Relaxed structures: Fm-3m Pd(100) on Pnma Sb2Se3(100)

6 cells of Pd(100) on 1 of Sb2Se3(100), with [001] along [010]; the film is strained by +2.4% and −0.5% in the plane and −1.3% along its normal. The learned potential PET-MAD placed the film on the substrate, for up to three pairs of terminations. DFT then relaxed up to 6 Å on each side of the interface, with the rest of the substrate held and the rest of the film rigid, and the same atoms of each slab alone.

The strained slab of Fm-3m Pd(100) alone (Pd36), relaxed in r2SCAN+rVV10:
36
Lattice="3.9915 0 0 0 11.6356 0 0 0 23.04" pbc="T T F"
Pd 1.152 0.184 6.766
Pd 3.147 2.122 6.765
Pd 1.15 4.06 6.764
Pd 3.146 6.001 6.763
Pd 1.151 7.939 6.764
Pd 3.147 9.88 6.765
Pd 3.147 0.182 8.669
Pd 1.15 2.122 8.669
Pd 3.146 4.062 8.668
Pd 1.15 6 8.667
Pd 3.146 7.939 8.667
Pd 1.151 9.879 8.668
Pd 1.151 0.182 10.571
Pd 3.146 2.122 10.571
Pd 1.15 4.061 10.571
Pd 3.146 6 10.571
Pd 1.15 7.939 10.57
Pd 3.146 9.878 10.571
Pd 3.146 0.182 12.472
Pd 1.151 2.121 12.472
Pd 3.146 4.06 12.472
Pd 1.151 6 12.472
Pd 3.146 7.939 12.472
Pd 1.151 9.878 12.472
Pd 1.15 0.182 14.373
Pd 3.146 2.121 14.373
Pd 1.15 4.061 14.373
Pd 3.146 6 14.373
Pd 1.15 7.939 14.373
Pd 3.146 9.878 14.373
Pd 3.146 0.182 16.264
Pd 1.15 2.121 16.264
Pd 3.146 4.06 16.264
Pd 1.15 6 16.264
Pd 3.146 7.939 16.264
Pd 1.15 9.878 16.264
